Relaxed point defects in LaNi5As3 (Cmcm)

Each is one defect in a periodic cell, named by the atoms that it adds and removes. Nearby atoms may have rearranged, and its site needn't be the most stable one. Unless it was free, the lattice is the bulk crystal's, which may come from another functional.

One interstitial H atom (As12HLa4Ni20), relaxed in r2SCAN with the lattice free:
37
Lattice="-1.8749 -6.0429 0 3.7532 -0.0011 -11.8045 15.0128 -0.0042 -23.609" pbc="T T T"
Ni 16.912 -0.557 -31.22
Ni 15.052 -2.323 -30.327
As 15.037 -4.565 -29.995
Ni 13.155 -6.034 -29.507
As 13.196 -4.559 -26.561
La 15.055 -1.943 -26.561
H 13.154 -0.462 -26.561
Ni 11.283 -5.473 -25.335
Ni 13.147 -3.687 -24.389
As 13.158 -1.458 -24.023
Ni 9.409 -6.037 -23.62
As 11.279 -4.57 -23.13
Ni 11.261 -2.327 -22.804
Ni 13.155 -0.54 -21.87
La 9.405 -4.029 -20.653
As 11.28 -1.345 -20.661
Ni 9.402 -0.539 -19.448
Ni 7.508 -2.326 -18.514
As 7.525 -4.569 -18.188
Ni 5.655 -6.036 -17.698
As 9.405 -1.457 -17.295
Ni 9.394 -3.686 -16.929
Ni 7.53 -5.472 -15.982
As 5.613 -4.577 -14.757
La 7.509 -1.964 -14.757
Ni 3.771 -5.408 -13.517
Ni 5.663 -3.685 -12.582
As 5.649 -1.432 -12.297
Ni 1.896 -6.031 -11.811
As 3.778 -4.562 -11.322
Ni 3.793 -2.32 -10.991
Ni 5.653 -0.554 -10.098
La 1.898 -4.027 -8.86
As 3.774 -1.343 -8.852
As 1.896 -1.431 -5.411
Ni 1.91 -3.684 -5.126
Ni 0.018 -5.407 -4.191
